Relaxed structures from a DFT study of an adlayer of CH3C on Al-terminated Al3Ta(110)

They can include metastable forms and reference structures, such as a clean host or a free molecule. Learned potentials proposed many of the starting structures, and made any amorphous part.

A slab (Al66C16H24Ta18), relaxed in rev-vdW-DF2 with the first 48 atoms held:
124
Lattice="10.8783 0 0 -2.7196 12.8247 0 0 0 25" pbc="T T F"
Al 1.36 2.138 6
Al 4.079 2.138 6
Al 6.799 2.138 6
Al 9.518 2.138 6
Al -1.36 6.412 6
Al 1.36 6.412 6
Al 4.079 6.412 6
Al 6.799 6.412 6
Al -1.36 10.687 6
Al 1.36 10.687 6
Al 4.079 10.687 6
Al 6.799 10.687 6
Al 0 0 7.36
Ta 2.72 0 7.36
Al 5.439 0 7.36
Ta 8.159 0 7.36
Ta 0 4.275 7.36
Al 2.72 4.275 7.36
Ta 5.439 4.275 7.36
Al 8.159 4.275 7.36
Al 0 8.55 7.36
Ta 2.72 8.55 7.36
Al 5.439 8.55 7.36
Ta 8.159 8.55 7.36
Al 1.36 2.138 8.72
Al 4.079 2.138 8.72
Al 6.799 2.138 8.72
Al 9.518 2.138 8.72
Al -1.36 6.412 8.72
Al 1.36 6.412 8.72
Al 4.079 6.412 8.72
Al 6.799 6.412 8.72
Al -1.36 10.687 8.72
Al 1.36 10.687 8.72
Al 4.079 10.687 8.72
Al 6.799 10.687 8.72
Ta 0 0 10.079
Al 2.72 0 10.079
Ta 5.439 0 10.079
Al 8.159 0 10.079
Al 0 4.275 10.079
Ta 2.72 4.275 10.079
Al 5.439 4.275 10.079
Ta 8.159 4.275 10.079
Ta 0 8.55 10.079
Al 2.72 8.55 10.079
Ta 5.439 8.55 10.079
Al 8.159 8.55 10.079
Al 4.078 2.122 11.432
Al 4.075 6.405 11.415
Al 6.807 6.402 11.427
Al -1.37 10.684 11.435
Al 1.362 10.686 11.428
Al 6.778 2.098 11.469
Al 9.527 2.114 11.496
Al 1.357 2.157 11.458
Al 1.37 6.374 11.474
Al 9.504 6.37 11.482
Al 4.076 10.717 11.473
Al 6.793 10.71 11.453
Al 2.643 4.271 12.824
Ta 5.422 4.252 12.825
Al -0.003 8.543 12.816
Ta 2.745 8.511 12.832
Ta 8.123 8.511 12.84
Al 5.43 8.566 12.801
Ta -0.018 12.748 12.822
Al 8.263 4.239 12.851
Al 2.758 12.763 12.868
Al 8.056 12.766 12.851
Ta 5.371 12.767 13.729
Ta 0.07 4.275 13.807
Al 1.428 1.869 14.143
Al 4.018 1.903 14.149
Al 4.122 6.233 14.11
Al 6.745 6.254 14.119
Al -1.41 10.594 14.138
Al 1.39 10.608 14.128
Al 6.67 2.234 14.158
Al 1.423 6.612 14.227
Al 9.467 6.554 14.218
Al 3.969 10.457 14.193
Al 6.863 10.457 14.176
Al 9.514 2.109 14.28
C 5.157 3.314 14.842
C 2.971 7.59 14.878
C 7.946 7.565 14.885
C -0.018 11.712 14.887
C 5.425 11.289 15.243
C 8.015 1.252 15.297
C 0.19 2.918 15.318
C 0.025 5.694 15.305
C 5.096 3.891 16.238
C 7.882 8.134 16.284
C 3.089 8.154 16.276
C 0.004 12.315 16.274
H 3.607 0.147 16.426
H 4.172 4.493 16.373
H 5.941 4.582 16.443
H 4.061 8.667 16.425
H 1.834 0.126 16.46
H 6.937 8.689 16.452
H 2.306 8.912 16.485
H 8.7 8.86 16.476
C 7.835 1.565 16.769
C 0.228 2.707 16.816
C 0.058 5.926 16.802
C 5.465 11.249 16.758
H 7.864 2.646 16.991
H 5.092 3.127 17.036
H 6.861 1.193 17.134
H 0.149 1.645 17.108
H 0.083 6.993 17.079
H 3.019 7.383 17.064
H 7.935 7.362 17.072
H 0.028 11.556 17.077
H 1.183 3.078 17.228
H 5.497 10.22 17.157
H 4.58 11.732 17.203
H 6.359 11.765 17.152
H -0.583 3.248 17.33
H -0.832 5.49 17.289
H 0.944 5.452 17.259
H 8.615 1.091 17.385

A slab (Al66C20H30Ta18), relaxed in rev-vdW-DF2 with the first 48 atoms held:
134
Lattice="10.8783 0 0 -2.7196 12.8247 0 0 0 25" pbc="T T F"
Al 1.36 2.138 6
Al 4.079 2.138 6
Al 6.799 2.138 6
Al 9.518 2.138 6
Al -1.36 6.412 6
Al 1.36 6.412 6
Al 4.079 6.412 6
Al 6.799 6.412 6
Al -1.36 10.687 6
Al 1.36 10.687 6
Al 4.079 10.687 6
Al 6.799 10.687 6
Al 0 0 7.36
Ta 2.72 0 7.36
Al 5.439 0 7.36
Ta 8.159 0 7.36
Ta 0 4.275 7.36
Al 2.72 4.275 7.36
Ta 5.439 4.275 7.36
Al 8.159 4.275 7.36
Al 0 8.55 7.36
Ta 2.72 8.55 7.36
Al 5.439 8.55 7.36
Ta 8.159 8.55 7.36
Al 1.36 2.138 8.72
Al 4.079 2.138 8.72
Al 6.799 2.138 8.72
Al 9.518 2.138 8.72
Al -1.36 6.412 8.72
Al 1.36 6.412 8.72
Al 4.079 6.412 8.72
Al 6.799 6.412 8.72
Al -1.36 10.687 8.72
Al 1.36 10.687 8.72
Al 4.079 10.687 8.72
Al 6.799 10.687 8.72
Ta 0 0 10.079
Al 2.72 0 10.079
Ta 5.439 0 10.079
Al 8.159 0 10.079
Al 0 4.275 10.079
Ta 2.72 4.275 10.079
Al 5.439 4.275 10.079
Ta 8.159 4.275 10.079
Ta 0 8.55 10.079
Al 2.72 8.55 10.079
Ta 5.439 8.55 10.079
Al 8.159 8.55 10.079
Al 4.077 2.123 11.413
Al 6.803 2.121 11.418
Al 4.076 6.429 11.418
Al 6.802 6.427 11.413
Al -1.36 10.687 11.379
Al 1.366 10.704 11.443
Al 6.793 10.67 11.443
Al 1.346 2.165 11.46
Al 9.529 2.164 11.463
Al -1.346 6.385 11.46
Al 1.35 6.386 11.463
Al 4.08 10.687 11.504
Al -0.004 0.033 12.796
Al 2.507 4.271 12.848
Ta 5.44 4.275 12.841
Al 8.373 4.278 12.848
Al 0.005 8.517 12.796
Ta 8.209 8.573 12.835
Ta -0.049 12.802 12.835
Ta 2.664 8.589 12.864
Ta 5.495 12.786 12.864
Al 5.457 0.091 12.989
Al 5.423 8.458 12.989
Ta 0.001 4.275 13.763
Al -1.359 10.687 14.002
Al 4.013 2.172 14.14
Al 6.885 2.176 14.143
Al 3.995 6.374 14.144
Al 6.867 6.378 14.139
Al 6.782 10.527 14.14
Al 1.378 10.847 14.14
Al 1.425 1.943 14.168
Al 9.47 1.935 14.171
Al 1.41 6.615 14.171
Al 9.455 6.607 14.168
Al 4.08 10.688 14.241
C 3.931 4.271 14.338
C 6.95 4.279 14.338
C 2.619 9.495 14.836
C 8.25 9.477 14.844
C -0.09 11.897 14.844
C 5.541 11.879 14.836
C 5.45 1.142 14.901
C 5.43 7.408 14.901
C 0.011 2.844 15.269
C -0.01 5.705 15.269
C 3.7 4.269 15.874
C 7.184 4.28 15.874
C 5.443 0.229 16.086
H 2.629 4.268 16.136
H 8.256 4.28 16.132
C 5.438 8.32 16.086
H 4.558 8.991 16.116
H 6.322 8.986 16.108
H 1.84 12.388 16.108
H 3.604 12.384 16.116
H 1.084 8.853 16.25
C 2.176 9.043 16.219
C 8.705 9.016 16.214
C 5.986 12.331 16.219
C -0.544 12.359 16.214
H 7.078 12.521 16.249
H -1.076 8.855 16.251
H -1.641 12.52 16.251
H 4.166 3.39 16.363
H 6.719 3.402 16.364
H 4.166 5.147 16.364
H 6.719 5.159 16.363
H 2.634 0.508 16.485
H 8.222 0.461 16.506
H 8.247 8.042 16.485
H 2.66 8.088 16.506
C 0 2.655 16.777
C 0.004 5.894 16.777
H 5.439 0.792 17.04
H 5.441 7.758 17.04
H 8.462 9.728 17.023
H 2.395 9.775 17.018
H -0.3 11.647 17.023
H 5.768 11.599 17.018
H 0.01 1.595 17.085
H -0.006 6.953 17.086
H 0.879 3.126 17.249
H 9.984 3.108 17.238
H 0.9 5.441 17.235
H -0.874 5.422 17.251

A slab (Al66C20H30Ta18), relaxed in rev-vdW-DF2 with the first 48 atoms held:
134
Lattice="10.8783 0 0 -2.7196 12.8247 0 0 0 25" pbc="T T F"
Al 1.36 2.138 6
Al 4.079 2.138 6
Al 6.799 2.138 6
Al 9.518 2.138 6
Al -1.36 6.412 6
Al 1.36 6.412 6
Al 4.079 6.412 6
Al 6.799 6.412 6
Al -1.36 10.687 6
Al 1.36 10.687 6
Al 4.079 10.687 6
Al 6.799 10.687 6
Al 0 0 7.36
Ta 2.72 0 7.36
Al 5.439 0 7.36
Ta 8.159 0 7.36
Ta 0 4.275 7.36
Al 2.72 4.275 7.36
Ta 5.439 4.275 7.36
Al 8.159 4.275 7.36
Al 0 8.55 7.36
Ta 2.72 8.55 7.36
Al 5.439 8.55 7.36
Ta 8.159 8.55 7.36
Al 1.36 2.138 8.72
Al 4.079 2.138 8.72
Al 6.799 2.138 8.72
Al 9.518 2.138 8.72
Al -1.36 6.412 8.72
Al 1.36 6.412 8.72
Al 4.079 6.412 8.72
Al 6.799 6.412 8.72
Al -1.36 10.687 8.72
Al 1.36 10.687 8.72
Al 4.079 10.687 8.72
Al 6.799 10.687 8.72
Ta 0 0 10.079
Al 2.72 0 10.079
Ta 5.439 0 10.079
Al 8.159 0 10.079
Al 0 4.275 10.079
Ta 2.72 4.275 10.079
Al 5.439 4.275 10.079
Ta 8.159 4.275 10.079
Ta 0 8.55 10.079
Al 2.72 8.55 10.079
Ta 5.439 8.55 10.079
Al 8.159 8.55 10.079
Al 1.371 2.107 11.447
Al 4.076 2.148 11.439
Al 9.518 2.127 11.407
Al 6.79 2.165 11.438
Al -1.362 6.437 11.405
Al 1.364 6.428 11.42
Al 4.077 10.692 11.376
Al 6.8 10.719 11.444
Al 4.092 6.393 11.471
Al 6.782 6.399 11.46
Al -1.367 10.686 11.458
Al 1.345 10.671 11.454
Al 2.926 4.276 12.842
Al 7.925 4.301 12.834
Ta 2.747 8.584 12.833
Al 5.433 8.555 12.801
Ta 8.109 8.602 12.848
Al 2.714 12.806 12.794
Ta 5.396 12.808 12.835
Ta 2.77 0.025 12.876
Ta 0.038 4.26 12.86
Al 0.02 0.074 13.018
Al -0.008 8.506 13.021
Ta 5.435 4.363 13.786
Al 4.046 10.678 13.998
Al 6.808 1.95 14.136
Al 4.113 2.082 14.13
Al 9.345 2.234 14.131
Al 1.42 6.372 14.146
Al 9.438 6.377 14.107
Al -1.31 10.682 14.149
Al 1.332 2.086 14.248
Al 4.003 6.658 14.183
Al 6.853 6.682 14.173
Al 1.29 10.683 14.173
Al 6.776 10.812 14.153
C 9.334 4.302 14.32
C 1.501 4.22 14.369
C 2.801 0.827 14.83
C 2.718 9.509 14.825
C 8.098 9.526 14.821
C 5.31 11.884 14.842
C -0.209 1.131 14.917
C -0.017 7.405 14.899
C 5.519 2.939 15.29
C 5.439 5.778 15.285
C 1.788 4.233 15.891
C 9.133 4.296 15.863
C 10.71 0.251 16.13
H 2.866 4.263 16.117
H 8.066 4.307 16.141
C -0.022 8.297 16.096
H 0.876 8.937 16.148
H -0.875 9.001 16.096
H 7.174 12.328 16.142
C 3.091 0.357 16.241
H 4.316 8.924 16.206
C 3.215 9.062 16.192
C 7.655 9.079 16.209
C 4.825 12.368 16.195
H -1.955 12.495 16.212
H 3.727 12.533 16.194
H 9.597 3.41 16.34
H 9.618 5.167 16.347
H 6.559 8.91 16.252
H 4.181 0.283 16.42
H 1.365 3.343 16.404
H 1.313 5.099 16.393
H -0.023 12.16 16.416
H 8.001 0.516 16.467
H 2.786 8.079 16.477
H 8.122 8.115 16.493
C 5.489 2.757 16.795
C 5.469 5.988 16.788
H 2.685 1.011 17.032
H -0.074 7.725 17.043
H 2.973 9.771 17.004
H 7.895 9.806 17.006
H 5.04 11.664 17.019
H 10.603 0.834 17.065
H 5.63 1.713 17.119
H 5.408 7.05 17.083
H 4.538 3.102 17.238
H 6.396 5.592 17.239
H 6.294 3.341 17.271
H 4.625 5.475 17.281

A slab (Al66C20H30Ta18), relaxed in rev-vdW-DF2 with the first 48 atoms held:
134
Lattice="10.8783 0 0 -2.7196 12.8247 0 0 0 25" pbc="T T F"
Al 1.36 2.138 6
Al 4.079 2.138 6
Al 6.799 2.138 6
Al 9.518 2.138 6
Al -1.36 6.412 6
Al 1.36 6.412 6
Al 4.079 6.412 6
Al 6.799 6.412 6
Al -1.36 10.687 6
Al 1.36 10.687 6
Al 4.079 10.687 6
Al 6.799 10.687 6
Al 0 0 7.36
Ta 2.72 0 7.36
Al 5.439 0 7.36
Ta 8.159 0 7.36
Ta 0 4.275 7.36
Al 2.72 4.275 7.36
Ta 5.439 4.275 7.36
Al 8.159 4.275 7.36
Al 0 8.55 7.36
Ta 2.72 8.55 7.36
Al 5.439 8.55 7.36
Ta 8.159 8.55 7.36
Al 1.36 2.138 8.72
Al 4.079 2.138 8.72
Al 6.799 2.138 8.72
Al 9.518 2.138 8.72
Al -1.36 6.412 8.72
Al 1.36 6.412 8.72
Al 4.079 6.412 8.72
Al 6.799 6.412 8.72
Al -1.36 10.687 8.72
Al 1.36 10.687 8.72
Al 4.079 10.687 8.72
Al 6.799 10.687 8.72
Ta 0 0 10.079
Al 2.72 0 10.079
Ta 5.439 0 10.079
Al 8.159 0 10.079
Al 0 4.275 10.079
Ta 2.72 4.275 10.079
Al 5.439 4.275 10.079
Ta 8.159 4.275 10.079
Ta 0 8.55 10.079
Al 2.72 8.55 10.079
Ta 5.439 8.55 10.079
Al 8.159 8.55 10.079
Al 1.371 2.107 11.447
Al 4.077 2.148 11.439
Al 9.518 2.127 11.407
Al 6.79 2.165 11.438
Al -1.362 6.437 11.405
Al 1.364 6.428 11.42
Al 4.077 10.692 11.376
Al 6.8 10.719 11.444
Al 4.092 6.393 11.47
Al 6.782 6.398 11.46
Al -1.366 10.686 11.458
Al 1.345 10.671 11.454
Al 2.928 4.276 12.842
Al 7.926 4.301 12.835
Ta 2.747 8.585 12.833
Al 5.433 8.555 12.801
Ta 8.11 8.602 12.847
Al 2.714 12.806 12.794
Ta 5.397 12.808 12.835
Ta 2.771 0.025 12.876
Ta 0.04 4.26 12.86
Al 0.021 0.074 13.018
Al -0.008 8.506 13.02
Ta 5.436 4.364 13.788
Al 4.047 10.677 13.997
Al 6.809 1.95 14.136
Al 4.114 2.082 14.13
Al 9.346 2.233 14.131
Al 1.421 6.372 14.146
Al 9.438 6.377 14.108
Al -1.31 10.681 14.149
Al 1.333 2.086 14.248
Al 4.004 6.658 14.182
Al 6.854 6.682 14.173
Al 1.29 10.683 14.173
Al 6.777 10.812 14.153
C 9.336 4.301 14.32
C 1.503 4.221 14.369
C 2.801 0.827 14.83
C 2.718 9.509 14.825
C 8.099 9.525 14.82
C 5.31 11.884 14.842
C -0.209 1.131 14.917
C -0.017 7.405 14.9
C 5.52 2.939 15.291
C 5.439 5.779 15.286
C 1.793 4.232 15.891
C 9.138 4.296 15.864
C 10.712 0.249 16.129
H 2.872 4.258 16.114
H 8.072 4.308 16.144
C -0.021 8.298 16.096
H 0.875 8.941 16.146
H -0.877 8.999 16.097
H 7.175 12.328 16.142
C 3.091 0.359 16.241
H 4.316 8.926 16.208
H 6.559 8.906 16.249
C 3.214 9.063 16.192
C 7.654 9.077 16.208
C 4.826 12.366 16.195
H -1.953 12.493 16.21
H 3.728 12.532 16.195
H 9.603 3.409 16.34
H 9.625 5.166 16.346
H 4.181 0.29 16.423
H 1.369 3.344 16.405
H 1.323 5.1 16.395
H -0.019 12.161 16.417
H 8.003 0.513 16.47
H 2.786 8.08 16.477
H 8.123 8.114 16.492
C 5.496 2.758 16.796
C 5.468 5.992 16.789
H 2.681 1.012 17.032
H -0.07 7.726 17.043
H 2.971 9.772 17.004
H 7.892 9.804 17.006
H 5.04 11.66 17.019
H 10.607 0.833 17.064
H 5.644 1.715 17.12
H 5.397 7.054 17.081
H 4.544 3.096 17.242
H 6.398 5.604 17.24
H 6.299 3.347 17.269
H 4.628 5.473 17.282

A slab (Al66C24H36Ta18), relaxed in rev-vdW-DF2 with the first 48 atoms held:
144
Lattice="10.8783 0 0 -2.7196 12.8247 0 0 0 25" pbc="T T F"
Al 1.36 2.138 6
Al 4.079 2.138 6
Al 6.799 2.138 6
Al 9.518 2.138 6
Al -1.36 6.412 6
Al 1.36 6.412 6
Al 4.079 6.412 6
Al 6.799 6.412 6
Al -1.36 10.687 6
Al 1.36 10.687 6
Al 4.079 10.687 6
Al 6.799 10.687 6
Al 0 0 7.36
Ta 2.72 0 7.36
Al 5.439 0 7.36
Ta 8.159 0 7.36
Ta 0 4.275 7.36
Al 2.72 4.275 7.36
Ta 5.439 4.275 7.36
Al 8.159 4.275 7.36
Al 0 8.55 7.36
Ta 2.72 8.55 7.36
Al 5.439 8.55 7.36
Ta 8.159 8.55 7.36
Al 1.36 2.138 8.72
Al 4.079 2.138 8.72
Al 6.799 2.138 8.72
Al 9.518 2.138 8.72
Al -1.36 6.412 8.72
Al 1.36 6.412 8.72
Al 4.079 6.412 8.72
Al 6.799 6.412 8.72
Al -1.36 10.687 8.72
Al 1.36 10.687 8.72
Al 4.079 10.687 8.72
Al 6.799 10.687 8.72
Ta 0 0 10.079
Al 2.72 0 10.079
Ta 5.439 0 10.079
Al 8.159 0 10.079
Al 0 4.275 10.079
Ta 2.72 4.275 10.079
Al 5.439 4.275 10.079
Ta 8.159 4.275 10.079
Ta 0 8.55 10.079
Al 2.72 8.55 10.079
Ta 5.439 8.55 10.079
Al 8.159 8.55 10.079
Al 1.338 2.142 11.433
Al 4.061 2.14 11.367
Al -1.349 6.439 11.416
Al 1.352 6.45 11.427
Al 4.081 6.433 11.419
Al 6.79 6.419 11.39
Al -1.362 10.701 11.426
Al 1.346 10.688 11.396
Al 6.804 10.651 11.432
Al 6.759 2.122 11.536
Al 9.51 2.122 11.489
Al 4.058 10.66 11.465
Ta 0.041 4.281 12.832
Ta 5.374 4.263 12.758
Al 0.01 8.469 12.797
Ta 8.201 8.544 12.816
Ta 2.662 8.568 12.789
Al 7.869 12.729 12.804
Al 8.239 4.353 12.877
Al 2.731 4.497 12.903
Al 5.416 8.536 12.932
Al 2.81 12.619 12.86
Ta -0.201 12.775 13.055
Al 4.374 1.863 13.928
Al 6.813 6.451 14.045
Al 1.413 10.652 14.002
Al 1.819 2.419 14.112
Al 3.957 6.436 14.114
Al -1.291 10.497 14.075
Ta 8.028 0.204 14.172
Al 10.052 2.073 14.181
Al -1.377 6.515 14.206
Al 1.358 6.509 14.239
Al 4.068 10.526 14.247
Al 6.796 10.569 14.22
C 0.768 0.758 14.409
Al 6.905 2.563 14.367
C 3.534 3.485 14.518
C 6.976 4.504 14.49
C 5.902 0.889 14.637
C 0.224 3.744 14.728
C 5.393 7.47 14.825
C 2.63 9.296 14.791
C 8.202 9.368 14.841
C 0.048 11.643 14.925
C 8.531 1.642 15.437
C 5.448 11.46 15.438
C -0.043 6.651 15.584
C 0.424 0.22 15.806
H -2.246 11.947 15.889
C 5.561 0.338 16.026
C 3.73 3.984 15.953
C 7.115 4.798 16.024
H 2.652 12.074 16.008
H 10.281 0.475 16.109
H 3.396 5.034 16.119
C 5.391 8.247 16.092
C 0.449 3.768 16.212
H 1.097 8.839 16.245
C 2.197 8.9 16.18
H 4.534 8.938 16.17
H 6.296 8.859 16.204
C 8.595 8.947 16.24
H 4.785 3.951 16.257
H 8.159 5.033 16.297
H 6.494 5.654 16.349
H -1.186 8.89 16.337
H 2.575 7.891 16.447
H 4.66 0.809 16.457
H 1.268 4.457 16.463
H 8.219 7.936 16.5
C 0.118 11.695 16.453
H 1.093 0.623 16.58
H 6.377 0.491 16.747
H 0.681 2.786 16.665
H 3.176 3.373 16.689
H 6.796 3.961 16.668
H -0.442 4.147 16.732
H 1.027 11.205 16.834
H 0.147 12.725 16.841
C 8.534 2.091 16.879
C 5.522 11.309 16.944
H 8.822 3.136 17.04
H 5.332 7.584 16.979
H 2.538 9.59 16.974
H 8.242 9.64 17.026
H -0.72 11.19 16.958
C -0.034 6.697 17.085
H 6.238 10.545 17.285
H 7.551 1.956 17.364
H 4.543 11.034 17.375
H 5.819 12.261 17.411
H 9.252 1.484 17.461
H -0.853 6.105 17.534
H 0.915 6.345 17.528
H -0.181 7.715 17.486

A slab (Al66C24H36Ta18), relaxed in rev-vdW-DF2 with the first 48 atoms held:
144
Lattice="10.8783 0 0 -2.7196 12.8247 0 0 0 25" pbc="T T F"
Al 1.36 2.138 6
Al 4.079 2.138 6
Al 6.799 2.138 6
Al 9.518 2.138 6
Al -1.36 6.412 6
Al 1.36 6.412 6
Al 4.079 6.412 6
Al 6.799 6.412 6
Al -1.36 10.687 6
Al 1.36 10.687 6
Al 4.079 10.687 6
Al 6.799 10.687 6
Al 0 0 7.36
Ta 2.72 0 7.36
Al 5.439 0 7.36
Ta 8.159 0 7.36
Ta 0 4.275 7.36
Al 2.72 4.275 7.36
Ta 5.439 4.275 7.36
Al 8.159 4.275 7.36
Al 0 8.55 7.36
Ta 2.72 8.55 7.36
Al 5.439 8.55 7.36
Ta 8.159 8.55 7.36
Al 1.36 2.138 8.72
Al 4.079 2.138 8.72
Al 6.799 2.138 8.72
Al 9.518 2.138 8.72
Al -1.36 6.412 8.72
Al 1.36 6.412 8.72
Al 4.079 6.412 8.72
Al 6.799 6.412 8.72
Al -1.36 10.687 8.72
Al 1.36 10.687 8.72
Al 4.079 10.687 8.72
Al 6.799 10.687 8.72
Ta 0 0 10.079
Al 2.72 0 10.079
Ta 5.439 0 10.079
Al 8.159 0 10.079
Al 0 4.275 10.079
Ta 2.72 4.275 10.079
Al 5.439 4.275 10.079
Ta 8.159 4.275 10.079
Ta 0 8.55 10.079
Al 2.72 8.55 10.079
Ta 5.439 8.55 10.079
Al 8.159 8.55 10.079
Al 1.35 2.141 11.441
Al 4.065 2.156 11.356
Al -1.359 6.442 11.402
Al 4.099 6.438 11.434
Al 6.782 6.423 11.419
Al 1.365 6.462 11.407
Al 1.342 10.674 11.439
Al 4.066 10.682 11.414
Al 6.81 10.675 11.402
Al 6.763 2.113 11.543
Al 9.518 2.092 11.511
Al -1.358 10.69 11.486
Ta 0.064 4.281 12.789
Ta 5.403 4.317 12.816
Al 8.257 4.251 12.761
Ta 8.131 8.532 12.824
Ta 2.74 8.564 12.76
Al 5.436 8.582 12.797
Al 2.776 4.548 12.908
Al 2.799 12.604 12.862
Al 7.916 12.762 12.858
Al 0.014 8.393 12.956
Ta -0.193 12.759 13.122
Al 4.417 1.897 13.885
Al 1.839 2.483 14.104
Al 9.398 6.332 14.08
Al 1.43 10.552 14.076
Al 4.104 10.595 14.129
Al 6.797 10.635 14.124
Ta 8.068 0.243 14.183
Al 1.397 6.407 14.151
Al 6.69 6.522 14.219
Al 3.985 6.638 14.233
Al -1.321 10.425 14.194
Al 10.087 2.132 14.273
Al 6.931 2.588 14.365
C 7.194 4.537 14.423
C 0.822 0.847 14.475
C 3.567 3.509 14.5
C 5.928 0.9 14.616
C 0.181 3.933 14.734
C 2.781 9.274 14.782
C 8.097 9.335 14.848
C -0.087 7.335 14.938
C 0.059 11.629 14.948
C 5.45 11.443 15.397
C 8.56 1.616 15.506
C 5.319 6.727 15.595
C 0.525 0.322 15.886
C 7.635 4.649 15.916
H -2.291 12.047 15.939
C 5.555 0.362 16
C 3.729 3.875 15.976
H 8.656 4.266 16.037
H 2.66 12.095 15.993
C -0.056 8.256 16.107
H 0.851 8.873 16.143
H -0.904 8.964 16.119
C 0.428 4.149 16.201
H 3.454 4.92 16.204
C 7.7 8.834 16.214
C 3.125 8.873 16.189
H 10.46 0.708 16.295
H 4.776 3.756 16.309
H 7.624 5.678 16.32
H 6.614 8.634 16.252
H 4.212 8.66 16.259
H 4.636 0.83 16.398
H 1.322 4.785 16.355
H 2.635 7.921 16.486
H 8.188 7.867 16.451
C 0.152 11.604 16.483
H 1.309 0.616 16.597
H 3.122 3.229 16.639
H 6.987 4.083 16.609
H 6.347 0.541 16.743
H -0.406 4.703 16.667
H 0.579 3.225 16.788
H 1.021 11.022 16.831
C 5.537 11.188 16.886
H 0.271 12.609 16.915
C 8.523 1.91 16.994
H 7.944 9.53 17.036
H 2.879 9.632 16.954
H -0.723 11.149 16.974
C 5.307 6.527 17.075
H -0.109 7.695 17.062
H 5.467 10.129 17.17
H 9.214 2.698 17.33
H 5.472 5.465 17.337
H 6.495 11.561 17.29
H 7.521 2.205 17.351
H 4.73 11.716 17.423
H 8.785 0.994 17.55
H 4.352 6.807 17.56
H 6.116 7.076 17.595

A slab (Al66C24H36Ta18), relaxed in rev-vdW-DF2 with the first 48 atoms held:
144
Lattice="10.8783 0 0 -2.7196 12.8247 0 0 0 25" pbc="T T F"
Al 1.36 2.138 6
Al 4.079 2.138 6
Al 6.799 2.138 6
Al 9.518 2.138 6
Al -1.36 6.412 6
Al 1.36 6.412 6
Al 4.079 6.412 6
Al 6.799 6.412 6
Al -1.36 10.687 6
Al 1.36 10.687 6
Al 4.079 10.687 6
Al 6.799 10.687 6
Al 0 0 7.36
Ta 2.72 0 7.36
Al 5.439 0 7.36
Ta 8.159 0 7.36
Ta 0 4.275 7.36
Al 2.72 4.275 7.36
Ta 5.439 4.275 7.36
Al 8.159 4.275 7.36
Al 0 8.55 7.36
Ta 2.72 8.55 7.36
Al 5.439 8.55 7.36
Ta 8.159 8.55 7.36
Al 1.36 2.138 8.72
Al 4.079 2.138 8.72
Al 6.799 2.138 8.72
Al 9.518 2.138 8.72
Al -1.36 6.412 8.72
Al 1.36 6.412 8.72
Al 4.079 6.412 8.72
Al 6.799 6.412 8.72
Al -1.36 10.687 8.72
Al 1.36 10.687 8.72
Al 4.079 10.687 8.72
Al 6.799 10.687 8.72
Ta 0 0 10.079
Al 2.72 0 10.079
Ta 5.439 0 10.079
Al 8.159 0 10.079
Al 0 4.275 10.079
Ta 2.72 4.275 10.079
Al 5.439 4.275 10.079
Ta 8.159 4.275 10.079
Ta 0 8.55 10.079
Al 2.72 8.55 10.079
Ta 5.439 8.55 10.079
Al 8.159 8.55 10.079
Al 1.349 2.141 11.441
Al 4.065 2.156 11.356
Al -1.359 6.443 11.402
Al 4.099 6.438 11.434
Al 6.782 6.423 11.419
Al 1.365 6.462 11.407
Al 1.342 10.675 11.44
Al 4.066 10.682 11.415
Al 6.81 10.675 11.402
Al 6.762 2.112 11.543
Al 9.518 2.092 11.511
Al -1.358 10.69 11.487
Ta 0.063 4.281 12.789
Ta 5.401 4.317 12.817
Al 8.257 4.252 12.762
Ta 8.131 8.532 12.825
Ta 2.74 8.564 12.76
Al 5.436 8.582 12.796
Al 2.776 4.55 12.906
Al 2.798 12.603 12.862
Al 7.917 12.762 12.858
Al 0.014 8.394 12.956
Ta -0.194 12.76 13.123
Al 4.415 1.896 13.885
Al 1.84 2.485 14.102
Al 9.399 6.333 14.08
Al 1.429 10.551 14.077
Al 4.104 10.594 14.13
Al 6.796 10.634 14.124
Ta 8.068 0.243 14.18
Al 1.398 6.407 14.151
Al 6.691 6.521 14.218
Al 3.984 6.639 14.234
Al -1.32 10.425 14.195
Al 10.088 2.131 14.273
Al 6.931 2.586 14.364
C 7.191 4.533 14.423
C 0.824 0.847 14.474
C 3.568 3.51 14.498
C 5.927 0.899 14.616
C 0.181 3.932 14.735
C 2.78 9.274 14.783
C 8.096 9.336 14.848
C -0.087 7.336 14.937
C 0.06 11.628 14.949
C 5.449 11.443 15.396
C 8.56 1.613 15.506
C 5.319 6.727 15.594
C 0.528 0.325 15.886
C 7.633 4.648 15.915
H -2.284 12.049 15.94
C 5.551 0.362 15.999
C 3.729 3.876 15.974
H 8.655 4.268 16.035
H 2.66 12.095 15.993
C -0.054 8.255 16.108
H 0.85 8.877 16.137
H -0.907 8.957 16.128
C 0.428 4.148 16.202
H 3.453 4.921 16.202
C 7.7 8.835 16.214
C 3.125 8.872 16.189
H 10.461 0.708 16.293
H 4.775 3.758 16.308
H 7.62 5.677 16.319
H 6.614 8.636 16.254
H 4.212 8.662 16.261
H 4.629 0.827 16.392
H 1.32 4.786 16.356
H 2.636 7.92 16.487
H 8.188 7.867 16.451
C 0.151 11.602 16.485
H 1.309 0.622 16.597
H 3.121 3.23 16.637
H 6.987 4.08 16.61
H 6.339 0.545 16.744
H -0.407 4.7 16.668
H 0.582 3.225 16.789
H 1.022 11.022 16.832
C 5.538 11.192 16.885
H 0.265 12.606 16.919
C 8.524 1.909 16.993
H 7.944 9.531 17.037
H 2.877 9.631 16.954
H -0.722 11.141 16.974
C 5.308 6.525 17.074
H -0.095 7.692 17.062
H 5.468 10.133 17.172
H 7.521 2.2 17.35
H 9.211 2.701 17.327
H 5.47 5.463 17.335
H 6.497 11.564 17.286
H 4.733 11.722 17.423
H 8.79 0.995 17.55
H 4.354 6.807 17.559
H 6.119 7.071 17.593
